Relaxed structures from a DFT study of the Σ21 (111) twist grain boundary in rock-salt TiN

They can include metastable forms and reference structures, such as a clean host or a free molecule. Learned potentials proposed many of the starting structures, and made any amorphous part.

One form of the boundary (70 N and 70 Ti atoms), relaxed in r2SCAN:
140
Lattice="6.8569 3.9588 0.0008 -6.8569 3.9588 0.0019 0.7646 -1.4978 24.9103" pbc="T T T"
Ti 3.428 1.979 0
Ti -5.4 3.673 0.009
Ti 2.448 4.827 0.018
Ti -0.488 5.365 0.006
N 0.164 0.839 1.218
N 2.117 3.107 1.221
N -0.811 3.677 1.226
N -3.755 4.242 1.215
N 4.076 5.372 1.22
N 1.146 5.937 1.232
N -1.792 6.511 1.217
Ti -1.139 1.968 2.414
Ti -2.124 4.809 2.439
Ti 1.775 1.418 2.457
Ti -4.09 2.575 2.463
Ti 3.748 3.678 2.463
Ti 0.858 4.253 2.474
Ti -0.169 7.037 2.463
N 3.429 1.996 3.572
N 0.507 2.527 3.687
N -2.462 3.15 3.689
N -5.391 3.679 3.716
N 5.354 4.212 3.683
N 2.457 4.794 3.703
N -0.46 5.369 3.712
Ti -0.814 3.665 4.719
Ti 0.128 0.778 4.833
Ti -2.781 1.449 4.768
Ti -3.746 4.332 4.839
Ti 2.14 2.998 4.912
Ti -1.811 6.483 4.864
Ti 1.232 5.952 5.046
N 3.576 2.043 6.265
N -4.155 3.059 6.307
N -0.272 6.737 6.257
N 0.799 1.617 6.426
N 1.63 4.346 6.375
N -1.289 3.801 6.538
N 4.651 4.852 6.495
Ti -0.926 2.082 7.515
Ti -5.828 3.778 7.519
Ti 0.055 4.919 7.547
Ti 2 2.686 7.621
Ti 4.981 3.202 7.59
Ti -2.913 4.331 7.576
Ti 2.982 5.478 7.559
N -0.587 0.39 8.789
N 2.335 0.952 8.793
N -2.556 2.643 8.799
N 0.373 3.223 8.805
N 3.337 3.778 8.809
N -1.592 5.469 8.794
N 1.355 6.046 8.778
Ti -2.238 0.952 10.004
Ti 0.718 1.503 10.003
Ti 3.646 2.083 10.02
Ti -4.199 3.213 10.007
Ti -1.249 3.791 9.996
Ti 1.692 4.353 10.022
Ti -0.269 6.603 10.004
N 1.03 -0.177 11.236
N -0.926 2.082 11.232
N 2.008 2.65 11.234
N 4.958 3.212 11.235
N -2.884 4.342 11.235
N 0.054 4.912 11.238
N 2.998 5.48 11.237
Ti 1.363 6.046 12.45
Ti -0.601 0.382 12.461
Ti 2.341 0.957 12.453
Ti -2.559 2.65 12.461
Ti 0.381 3.214 12.455
Ti 3.322 3.778 12.45
Ti -1.578 5.472 12.458
N -2.235 0.948 13.674
N 0.708 1.517 13.673
N 3.647 2.087 13.675
N -4.195 3.216 13.676
N -1.246 3.779 13.676
N 1.688 4.347 13.679
N -0.267 6.606 13.675
Ti 1.032 -0.174 14.907
Ti -0.93 2.076 14.889
Ti 2.011 2.637 14.915
Ti 4.962 3.215 14.904
Ti -2.884 4.346 14.891
Ti 0.044 4.925 14.908
Ti 3 5.477 14.907
N -0.593 0.382 16.132
N 2.355 0.959 16.117
N -2.574 2.65 16.102
N 0.39 3.206 16.106
N 3.319 3.786 16.112
N -1.573 5.476 16.118
N 1.349 6.038 16.122
Ti 3.675 2.098 17.335
Ti -4.218 3.226 17.321
Ti -1.238 3.743 17.29
Ti -2.22 0.951 17.352
Ti 0.708 1.51 17.364
Ti 6.59 2.65 17.392
Ti 1.689 4.346 17.396
N -3.889 1.576 18.416
N 2.051 2.628 18.373
N -0.867 2.083 18.536
N -0.037 4.812 18.485
N 4.917 3.369 18.604
N -2.814 4.385 18.646
N 1.034 -0.309 18.653
Ti -0.47 0.476 19.865
Ti 2.573 -0.054 20.047
Ti -1.377 3.43 19.999
Ti 4.509 2.097 20.072
Ti 3.543 4.98 20.143
Ti 0.634 5.65 20.078
Ti 1.576 2.763 20.192
N 1.223 1.06 21.199
N -1.694 1.634 21.208
N -4.592 2.217 21.228
N 6.154 2.749 21.195
N 3.224 3.279 21.222
N 0.255 3.902 21.224
N -2.667 4.433 21.339
Ti 0.931 -0.609 22.447
Ti -0.095 2.175 22.437
Ti -2.985 2.75 22.448
Ti 4.852 3.853 22.448
Ti 2.886 1.62 22.472
Ti 1.902 4.46 22.497
Ti -1.013 5.01 22.454
N 2.555 -0.083 23.694
N -0.384 0.491 23.679
N -3.314 1.056 23.691
N 4.518 2.186 23.696
N 1.574 2.751 23.685
N -1.354 3.321 23.69
N 0.599 5.589 23.692
Ti 1.251 1.063 24.905
Ti -1.686 1.602 24.893
Ti 6.162 2.755 24.902

One form of the boundary (68 N and 68 Ti atoms), relaxed in r2SCAN:
136
Lattice="6.8569 3.9588 -0.0025 -6.8569 3.9588 -0.0002 1.997 -1.2268 24.7855" pbc="T T T"
Ti 3.428 1.979 0
Ti 0.462 2.514 0.004
Ti -2.452 3.132 0.007
Ti 5.381 4.245 0.008
N 0.156 0.873 1.214
N 2.119 3.107 1.217
N -0.819 3.674 1.231
N -3.738 4.238 1.212
N 4.086 5.377 1.22
N 1.134 5.921 1.198
N -1.795 6.502 1.218
Ti 1.825 1.396 2.395
Ti -4.127 2.532 2.39
Ti -0.134 7.122 2.405
Ti -1.134 2.007 2.542
Ti 3.759 3.675 2.491
Ti 0.777 4.234 2.48
Ti -2.095 4.784 2.5
N 2.464 4.789 3.585
N -0.433 5.391 3.632
N 3.44 2.017 3.678
N 0.497 2.488 3.659
N -2.518 3.11 3.656
N -5.386 3.689 3.715
N 5.351 4.246 3.704
Ti 2.026 3.066 4.796
Ti -3.774 4.294 4.789
Ti 1.173 5.88 4.775
Ti -1.642 6.468 4.774
Ti 3.983 5.503 4.859
Ti 0.087 0.824 4.967
N 1.412 1.66 6.249
N 2.28 4.55 6.233
N 0.156 6.78 6.211
N -1.537 1.155 6.338
N 4.212 2.13 6.388
N -3.5 3.215 6.356
Ti -5.236 3.897 7.444
Ti -0.289 2.146 7.548
Ti 2.605 2.767 7.512
Ti 5.565 3.326 7.504
Ti 0.713 5.099 7.527
Ti -2.351 4.488 7.554
Ti 3.639 5.609 7.562
N 0.018 0.529 8.72
N 2.961 1.066 8.721
N -1.922 2.775 8.738
N 0.992 3.364 8.713
N 3.926 3.897 8.736
N -0.971 5.596 8.718
N 1.965 6.159 8.722
Ti 1.348 1.648 9.935
Ti -3.586 3.32 9.944
Ti -0.632 3.908 9.93
Ti 2.289 4.455 9.945
Ti 0.335 6.745 9.927
Ti -1.615 1.084 9.957
Ti 4.278 2.223 9.954
N 1.643 -0.051 11.173
N -0.301 2.213 11.171
N 2.628 2.774 11.173
N 5.574 3.336 11.178
N -2.271 4.464 11.168
N 0.668 5.047 11.168
N 3.609 5.603 11.178
Ti 0.007 0.514 12.392
Ti 2.955 1.088 12.388
Ti -1.939 2.782 12.406
Ti 0.996 3.341 12.393
Ti 3.932 3.901 12.379
Ti -0.962 5.594 12.397
Ti 1.985 6.168 12.393
N -1.616 1.079 13.607
N 1.325 1.636 13.617
N 4.264 2.219 13.618
N -3.581 3.346 13.607
N -0.635 3.908 13.612
N 2.294 4.47 13.614
N 0.35 6.734 13.612
Ti -0.297 2.227 14.841
Ti 5.579 3.363 14.841
Ti -2.285 4.46 14.831
Ti 0.645 5.035 14.85
Ti 3.608 5.599 14.829
Ti 1.658 -0.063 14.859
Ti 2.625 2.774 14.856
N -1.933 2.785 16.049
N 3.915 3.907 16.048
N 0.027 0.524 16.064
N 2.964 1.086 16.067
N 1.001 3.318 16.073
N -0.968 5.617 16.064
N 1.975 6.153 16.065
Ti -1.646 1.073 17.223
Ti 4.344 2.194 17.232
Ti 2.282 4.536 17.238
Ti 1.28 1.584 17.258
Ti 7.229 2.785 17.342
Ti -3.572 3.357 17.281
Ti -0.613 3.916 17.274
N 5.493 3.468 18.429
N -2.219 4.552 18.397
N 3.53 5.528 18.447
N 0.581 5.023 18.537
N 1.837 -0.097 18.575
N -0.288 2.132 18.552
Ti 1.906 5.858 19.818
Ti -1.99 1.179 19.926
Ti 3.635 0.215 20.011
Ti 0.82 0.803 20.01
Ti 5.767 2.388 19.997
Ti -0.033 3.616 19.989
N -3.358 2.436 21.082
N 7.379 2.993 21.07
N 4.511 3.572 21.13
N 1.496 4.194 21.127
N -1.447 4.666 21.108
N 2.425 1.292 21.154
N -0.471 1.894 21.201
Ti 3.127 4.675 22.243
Ti 4.088 1.899 22.285
Ti 1.216 2.449 22.306
Ti -1.766 3.007 22.294
Ti 2.127 -0.439 22.38
Ti 6.119 4.15 22.395
Ti 0.168 5.287 22.39
N 3.788 0.18 23.567
N 0.859 0.761 23.588
N -2.093 1.305 23.565
N 5.731 2.445 23.573
N 2.812 3.009 23.555
N -0.126 3.576 23.568
N 1.837 5.81 23.572
Ti -3.388 2.437 24.777
Ti 4.445 3.551 24.779
Ti 1.531 4.168 24.781

One form of the boundary (89 N and 89 Ti atoms), relaxed in r2SCAN:
178
Lattice="6.8569 3.9588 0.0005 -6.8569 3.9588 0.0007 -1.5677 0.4161 32.1133" pbc="T T T"
Ti -0.498 1.415 0.013
Ti -3.428 1.979 0
Ti -1.472 4.243 0.019
Ti -4.41 4.814 0.005
N 1.137 1.977 1.224
N -1.789 2.545 1.226
N -4.731 3.112 1.225
N 6.036 3.678 1.226
N 3.102 4.241 1.225
N 0.162 4.808 1.225
N -2.775 5.372 1.225
Ti 2.772 2.535 2.429
Ti -0.147 3.113 2.449
Ti -3.09 3.668 2.43
Ti -6.041 4.219 2.447
Ti 4.726 4.828 2.449
Ti 1.782 5.371 2.431
Ti -1.152 5.959 2.438
N 1.456 3.663 3.644
N -0.497 1.406 3.675
N -3.412 1.98 3.655
N 4.41 3.115 3.665
N -1.463 4.243 3.661
N -4.405 4.803 3.661
N 0.481 6.529 3.66
Ti 3.061 4.228 4.836
Ti 1.102 1.969 4.927
Ti -4.705 3.085 4.853
Ti 0.192 4.862 4.851
Ti -2.772 5.372 4.928
Ti -1.768 2.525 4.956
Ti 6.049 3.705 4.979
N 2.789 2.525 6.03
N -0.106 3.132 6.075
N -3.093 3.716 6.122
N -6.034 4.186 6.102
N 4.665 4.809 6.097
N -1.179 5.947 6.138
N 1.802 5.386 6.158
Ti -3.443 2.036 7.247
Ti 1.501 3.624 7.212
Ti -1.318 4.21 7.216
Ti -4.502 4.762 7.24
Ti 4.312 3.238 7.307
Ti 0.418 6.479 7.398
N 2.618 2.276 8.677
N -5.099 3.337 8.685
N 0.498 4.501 8.665
N -2.3 3.802 8.832
N 3.691 4.894 8.801
N -1.203 6.789 8.778
Ti 1.962 5.578 9.894
Ti -2.009 2.208 10.002
Ti 1.057 2.812 9.975
Ti 3.98 3.329 10.008
Ti -6.807 3.822 9.991
Ti -3.909 4.442 9.96
Ti -0.957 5.003 9.953
N -3.555 2.741 11.164
N -0.628 3.314 11.161
N 2.306 3.878 11.166
N 5.276 4.451 11.182
N -5.524 5.041 11.156
N -2.59 5.573 11.18
N 0.358 6.163 11.163
Ti -0.291 1.625 12.367
Ti 2.633 2.175 12.38
Ti -5.17 3.326 12.372
Ti -2.241 3.895 12.391
Ti 0.675 4.463 12.365
Ti 3.613 4.998 12.384
Ti -1.272 6.716 12.389
N -1.929 2.182 13.611
N 1.007 2.761 13.607
N 3.95 3.319 13.618
N -6.819 3.889 13.612
N -3.888 4.452 13.62
N -0.944 5.015 13.622
N 1.987 5.585 13.615
Ti -3.558 2.758 14.844
Ti -0.617 3.316 14.848
Ti 2.32 3.883 14.844
Ti -5.525 5.016 14.849
Ti -2.581 5.583 14.839
Ti 0.353 6.15 14.843
Ti 5.254 4.455 14.853
N -0.293 1.626 16.061
N 2.644 2.19 16.057
N -5.191 3.316 16.054
N -2.256 3.887 16.057
N 0.688 4.452 16.057
N 3.623 5.023 16.059
N -1.275 6.712 16.053
Ti -1.921 2.188 17.271
Ti 1.013 2.756 17.274
Ti 3.956 3.323 17.264
Ti -6.823 3.884 17.26
Ti -3.888 4.456 17.269
Ti -0.951 5.023 17.266
Ti 1.99 5.581 17.269
N -3.556 2.754 18.498
N -0.625 3.324 18.491
N 2.32 3.887 18.493
N 5.251 4.449 18.502
N -5.518 5.02 18.495
N -2.575 5.578 18.506
N 0.361 6.157 18.502
Ti -0.296 1.623 19.724
Ti -5.181 3.341 19.729
Ti -2.244 3.876 19.748
Ti 0.672 4.444 19.722
Ti 3.601 5.013 19.741
Ti -4.201 6.164 19.733
Ti -1.278 6.714 19.747
N 1.022 2.765 20.933
N -6.844 3.888 20.931
N -3.874 4.461 20.947
N 1.987 5.598 20.949
N -1.926 2.175 20.95
N 3.956 3.298 20.957
N -0.94 5.025 20.952
Ti 5.238 4.517 22.123
Ti -5.548 5.01 22.105
Ti -2.625 5.527 22.139
Ti 0.441 6.131 22.111
Ti -3.53 2.761 22.219
Ti -0.611 3.335 22.161
Ti 2.34 3.897 22.153
N -0.366 1.55 23.335
N -5.259 3.445 23.313
N 0.732 4.537 23.281
N -2.066 3.838 23.448
N 3.531 5.002 23.428
N -4.186 6.063 23.436
Ti -1.987 1.86 24.715
Ti -5.881 5.1 24.806
Ti 2.934 3.576 24.873
Ti -0.251 4.129 24.898
Ti -3.069 4.715 24.901
Ti 1.875 6.303 24.866
N -0.389 2.392 25.975
N -3.37 2.953 25.955
N -6.233 3.53 26.016
N 4.466 4.153 26.011
N 1.525 4.623 25.991
N -1.462 5.207 26.038
N -4.357 5.814 26.084
Ti -7.617 4.633 27.135
Ti 1.204 2.967 27.186
Ti 0.199 5.814 27.158
Ti -2.67 6.37 27.187
Ti -1.761 3.477 27.262
Ti -4.63 4.111 27.277
Ti 3.137 5.254 27.261
N -5.979 5.224 28.448
N -1.072 6.933 28.439
N -2.049 1.81 28.453
N 2.837 3.536 28.452
N -0.105 4.095 28.452
N -3.024 4.676 28.47
N 1.844 6.359 28.459
Ti -0.416 2.38 29.675
Ti -3.35 2.968 29.682
Ti -6.294 3.511 29.664
Ti 4.473 4.12 29.666
Ti 1.522 4.671 29.683
Ti -1.421 5.226 29.664
Ti -4.341 5.804 29.684
N 1.207 2.966 30.888
N -1.73 3.531 30.889
N -4.67 4.097 30.888
N -7.605 4.661 30.887
N 3.163 5.227 30.888
N 0.221 5.794 30.887
N -2.705 6.362 30.889
Ti 2.841 3.525 32.108
Ti -0.096 4.096 32.094
Ti -1.07 6.924 32.1

One form of the boundary (89 N and 89 Ti atoms), relaxed in r2SCAN:
178
Lattice="6.8569 3.9588 0.0005 -6.8569 3.9588 0.0006 -1.1039 -3.6422 32.0569" pbc="T T T"
N 0.984 1.132 -0.002
N -1.956 1.7 -0.001
N 2.937 3.392 -0.002
N 0 3.959 0
N -2.937 4.531 0.003
N 1.955 6.222 0.002
N -0.985 6.791 0.002
Ti 2.619 1.705 1.204
Ti -0.323 2.254 1.22
Ti -3.278 2.841 1.215
Ti 4.567 3.969 1.22
Ti 1.646 4.519 1.213
Ti -1.293 5.084 1.216
Ti 0.642 7.355 1.227
N -0.651 0.561 2.444
N 4.248 2.256 2.448
N 1.302 2.832 2.442
N -1.64 3.396 2.438
N -4.574 3.961 2.445
N 3.274 5.087 2.444
N 0.328 5.662 2.438
Ti 0.99 1.122 3.659
Ti -1.927 1.687 3.652
Ti 2.922 3.385 3.682
Ti -0.009 3.986 3.653
Ti -2.958 4.518 3.692
Ti 1.965 6.191 3.665
Ti -0.982 6.804 3.7
N 2.606 1.689 4.9
N -0.334 2.259 4.872
N -3.285 2.846 4.88
N -6.212 3.386 4.91
N 4.575 3.943 4.906
N 1.666 4.522 4.881
N -1.304 5.117 4.869
Ti 1.251 2.831 6.007
Ti -3.502 1.226 6.054
Ti 4.275 2.211 6.105
Ti -1.674 3.461 6.064
Ti -4.614 3.997 6.145
Ti 0.341 5.56 6.113
Ti -0.703 0.505 6.237
N 0.012 3.961 7.221
N 0.875 1.176 7.258
N -1.92 1.783 7.29
N -0.907 6.68 7.314
N -4.731 2.054 7.389
N -3.064 4.608 7.393
Ti -0.344 2.441 8.309
Ti -3.101 2.935 8.617
Ti 2.104 1.294 8.768
Ti -6.063 2.44 8.818
Ti 2.761 4.266 8.785
Ti -1.948 5.728 8.81
N -2.774 1.298 9.94
N 3.274 2.482 9.87
N -4.672 3.568 9.897
N -1.692 4.043 9.863
N 1.24 4.755 9.921
N 0.371 1.834 10.02
N 6.124 2.944 10.042
Ti 4.527 3.58 11.036
Ti 0.54 0.152 11.121
Ti -1.383 2.4 11.08
Ti 1.602 3.05 11.1
Ti -0.365 5.175 11.15
Ti -4.323 1.926 11.201
Ti -3.336 4.68 11.178
N -1.049 0.728 12.364
N 1.9 1.302 12.365
N 4.833 1.855 12.367
N -5.957 2.419 12.388
N -2.983 2.994 12.365
N -0.059 3.524 12.363
N 2.881 4.13 12.371
Ti -0.712 -0.978 13.575
Ti -2.674 1.289 13.567
Ti 0.29 1.874 13.579
Ti 3.206 2.431 13.6
Ti -4.626 3.539 13.599
Ti -1.71 4.1 13.579
Ti 1.224 4.685 13.609
N -2.345 -0.402 14.804
N 0.586 0.161 14.801
N 3.528 0.727 14.801
N -4.306 1.856 14.812
N -1.363 2.422 14.802
N 1.578 2.988 14.809
N -0.397 5.247 14.806
Ti -3.98 0.161 16.029
Ti -1.054 0.729 16.027
Ti 1.892 1.286 16.022
Ti 4.845 1.85 16.017
Ti -5.949 2.43 16.041
Ti -2.996 2.994 16.035
Ti -0.05 3.551 16.03
N -2.682 1.292 17.248
N 3.202 2.425 17.245
N -0.707 -0.967 17.251
N 0.259 1.858 17.255
N -4.632 3.553 17.256
N -1.69 4.119 17.256
N 1.241 4.682 17.253
Ti -2.328 -0.405 18.449
Ti 0.606 0.181 18.478
Ti 3.522 0.741 18.459
Ti -4.31 1.849 18.458
Ti -1.394 2.406 18.478
Ti 1.57 2.991 18.49
Ti -0.392 5.258 18.483
N -3.985 0.15 19.687
N -1.045 0.756 19.695
N 1.879 1.287 19.692
N 4.853 1.862 19.67
N -5.937 2.425 19.69
N -3.004 2.978 19.693
N -0.055 3.552 19.693
Ti -0.739 -0.895 20.908
Ti 2.232 -0.4 20.88
Ti 3.219 2.355 20.857
Ti -1.644 4.128 20.936
Ti -5.631 0.7 21.022
Ti -2.706 1.23 20.958
Ti 0.279 1.88 20.977
N -7.228 1.336 22.015
N -1.475 2.447 22.037
N -2.344 -0.475 22.137
N 1.67 2.982 22.117
N 0.588 0.237 22.195
N 3.568 0.712 22.16
N -4.378 1.798 22.188
Ti 0.844 -1.448 23.248
Ti 4.959 1.84 23.24
Ti -3.865 0.014 23.273
Ti -3.208 2.987 23.29
Ti 1.996 1.345 23.44
Ti -0.76 1.839 23.749
N -0.197 -2.399 24.743
N 1.96 -0.328 24.664
N 3.627 2.227 24.668
N -1.116 0.319 24.836
N 0.816 2.497 24.768
N -1.979 3.105 24.799
Ti -0.402 3.775 25.821
Ti -1.445 -1.28 25.945
Ti 3.51 0.283 25.912
Ti 0.57 0.82 25.994
Ti -5.379 2.069 25.953
Ti 2.398 3.054 26.003
Ti -2.355 1.449 26.05
N 5.108 0.894 27.147
N 0.2 -0.837 27.188
N -2.77 -0.242 27.176
N -5.679 0.337 27.152
N 2.181 1.434 27.178
N -0.77 2.021 27.186
N -3.71 2.591 27.157
Ti -0.122 -2.524 28.357
Ti -3.069 -1.91 28.393
Ti 1.854 -0.238 28.365
Ti -1.095 0.295 28.405
Ti -4.026 0.895 28.376
Ti 0.823 2.593 28.405
Ti -2.094 3.158 28.398
N -1.432 -1.381 29.619
N -4.378 -0.807 29.614
N 3.47 0.32 29.613
N 0.536 0.885 29.62
N -2.406 1.449 29.615
N -5.352 2.024 29.61
N -0.453 3.72 29.613
Ti -1.746 -3.075 30.83
Ti 0.189 -0.804 30.842
Ti -2.75 -0.239 30.845
Ti -5.671 0.311 30.837
Ti 2.174 1.44 30.842
Ti -0.781 2.027 30.838
Ti -3.723 2.575 30.854

The cleaved cell (6 N and 6 Ti atoms, net moment 0.7 μB), relaxed in r2SCAN:
12
Lattice="2.9387 -0.5655 0 -0.9796 2.8277 0 0 0 27.6607" pbc="T T F"
N 1.633 0.565 7.267
Ti 0.327 1.696 8.023
N 0.001 0 9.565
Ti 1.633 0.565 10.687
N 0.327 1.696 11.919
Ti 0.001 0 13.157
N 1.633 0.565 14.38
Ti 0.327 1.696 15.567
N 0.001 0 16.812
Ti 1.633 0.565 18.06
N 0.327 1.696 19.278
Ti 0.001 0 20.393
